Relaxed structures: Immm Na2PtO2(001) on F-43m InSb(110)

2 cells of Na2PtO2(001) on 1 of InSb(110), with [010] along [1-10]; the film is strained by +4.1% and +1.7% in the plane and −2.1% along its normal. The learned potential PET-MAD placed the film on the substrate, for up to three pairs of terminations. DFT then relaxed up to 6 Å on each side of the interface, with the rest of the substrate held and the rest of the film rigid, and the same atoms of each slab alone.

The interface (10 In, 16 Na, 16 O, 8 Pt and 10 Sb atoms), relaxed in r2SCAN+rVV10:
60
Lattice="4.6157 0 0 0 6.5275 0 0 0 53.76" pbc="T T F"
Sb 0 5.098 6.902
In 2.305 3.734 7.719
In 0.006 6.472 9.403
Sb 2.314 1.583 9.497
In 2.308 3.264 11.772
Sb 0 4.896 11.772
In 0 0 14.079
Sb 2.308 1.632 14.079
In 2.308 3.264 16.387
Sb 0 4.896 16.387
In 0 0 18.695
Sb 2.308 1.632 18.695
In 2.308 3.264 21.003
Sb 0 4.896 21.003
In 0 0 23.311
Sb 2.308 1.632 23.311
In 2.306 3.341 25.508
Sb 4.615 4.943 25.721
Sb 2.316 1.811 27.828
In 0.008 0.299 27.914
Na 2.324 3.722 30.001
O 0.011 0.161 30.274
O 0.017 3.512 30.347
Na 2.319 0.367 30.418
Pt 0.011 1.872 31.56
Pt 0.011 5.092 31.593
O 0.006 0.233 32.869
O 0.011 3.457 32.872
Na 2.319 3.452 33.225
Na 2.315 0.197 33.304
Na 0.009 1.832 34.559
Na 0.009 5.102 34.555
O 2.317 1.833 34.938
O 2.317 5.088 34.936
Pt 2.315 0.197 36.213
Pt 2.315 3.461 36.213
O 2.312 1.828 37.497
O 2.312 5.092 37.497
Na 0.005 1.828 37.828
Na 0.005 5.092 37.828
Na 2.313 0.196 39.176
Na 2.313 3.46 39.176
O 0.006 0.195 39.507
O 0.006 3.459 39.507
Pt 0.007 1.829 40.791
Pt 0.007 5.093 40.791
O 0.004 0.196 42.075
O 0.004 3.46 42.075
Na 2.312 0.196 42.443
Na 2.312 3.46 42.443
Na 0.003 1.826 43.741
Na 0.003 5.09 43.741
O 2.311 1.83 44.152
O 2.311 5.094 44.152
Pt 2.321 0.2 45.439
Pt 2.321 3.464 45.439
O 2.335 1.832 46.695
O 2.335 5.095 46.695
Na 0.025 1.823 46.861
Na 0.025 5.087 46.861

The strained slab of Immm Na2PtO2(001) alone (16 Na, 16 O and 8 Pt atoms), relaxed in r2SCAN+rVV10:
40
Lattice="4.6157 0 0 0 6.5275 0 0 0 30.24" pbc="T T F"
Na 2.336 0.189 6.779
Na 2.337 3.452 6.782
O 0.03 0.194 6.929
O 0.031 3.458 6.929
Pt 0.02 1.826 8.194
Pt 0.02 5.089 8.194
O 0.009 0.194 9.485
O 0.01 3.458 9.484
Na 2.318 0.191 9.881
Na 2.319 3.455 9.882
Na 0.01 1.825 11.177
Na 0.011 5.09 11.178
O 2.319 1.823 11.553
O 2.319 5.087 11.553
Pt 2.316 0.191 12.829
Pt 2.316 3.455 12.829
O 2.313 1.822 14.113
O 2.313 5.086 14.113
Na 0.006 1.823 14.444
Na 0.006 5.086 14.444
Na 2.315 0.19 15.792
Na 2.315 3.454 15.792
O 0.007 0.189 16.123
O 0.007 3.453 16.123
Pt 0.008 1.823 17.407
Pt 0.008 5.087 17.407
O 0.005 0.19 18.691
O 0.005 3.454 18.691
Na 2.313 0.19 19.059
Na 2.313 3.454 19.059
Na 0.004 1.82 20.357
Na 0.004 5.084 20.357
O 2.312 1.824 20.768
O 2.312 5.088 20.768
Pt 2.322 0.194 22.056
Pt 2.322 3.458 22.056
O 2.336 1.826 23.312
O 2.336 5.09 23.312
Na 0.027 1.817 23.477
Na 0.027 5.081 23.477
